Relaxed crystal structures

YRe4B4 (P42/nmc), relaxed in r2SCAN:
{"group": "P4_2/nmc", "origin": 2, "cell": {"a": 5.328, "c": 7.691}, "sites": [["Y", "2a", 0.75, 0.25, 0.75], ["Re", "8g", 0.25, 0.5002, 0.6102], ["B", "8g", 0.25, 0.0798, 0.892]]}

KPt4B4 (I4/m), relaxed in r2SCAN:
{"group": "I4/m", "cell": {"a": 8.538, "c": 3.41}, "sites": [["K", "2a", 0, 0, 0], ["Pt", "8h", 0.1677, 0.4199, 0], ["B", "8h", 0.2271, 0.6813, 0]]}

RaIr4B4 (P42/n), relaxed in r2SCAN:
{"group": "P4_2/n", "origin": 2, "cell": {"a": 7.948, "c": 3.913}, "sites": [["Ra", "2b", 0.25, 0.25, 0.75], ["Ir", "8g", 0.5962, 0.1407, 0.1541], ["B", "8g", 0.5906, 0.0312, 0.6514]]}

CaPt4B4 (P42/n), relaxed in r2SCAN:
{"group": "P4_2/n", "origin": 2, "cell": {"a": 7.941, "c": 3.882}, "sites": [["Ca", "2b", 0.25, 0.25, 0.75], ["Pt", "8g", 0.5766, 0.1559, 0.1495], ["B", "8g", 0.5867, 0.0292, 0.6523]]}

BaPt4B4 (I4/m), relaxed in r2SCAN:
{"group": "I4/m", "cell": {"a": 8.498, "c": 3.535}, "sites": [["Ba", "2a", 0, 0, 0], ["Pt", "8h", 0.166, 0.4163, 0], ["B", "8h", 0.2249, 0.676, 0]]}

SrPt4B4 (I4/m), relaxed in r2SCAN:
{"group": "I4/m", "cell": {"a": 8.417, "c": 3.511}, "sites": [["Sr", "2a", 0, 0, 0], ["Pt", "8h", 0.1692, 0.4194, 0], ["B", "8h", 0.2273, 0.6751, 0]]}

BaIr4B4 (P42/n), relaxed in PBEsol:
{"group": "P4_2/n", "origin": 2, "cell": {"a": 7.774, "c": 3.93}, "sites": [["Ba", "2b", 0.25, 0.25, 0.75], ["Ir", "8g", 0.5981, 0.1393, 0.149], ["B", "8g", 0.5911, 0.0308, 0.6475]]}
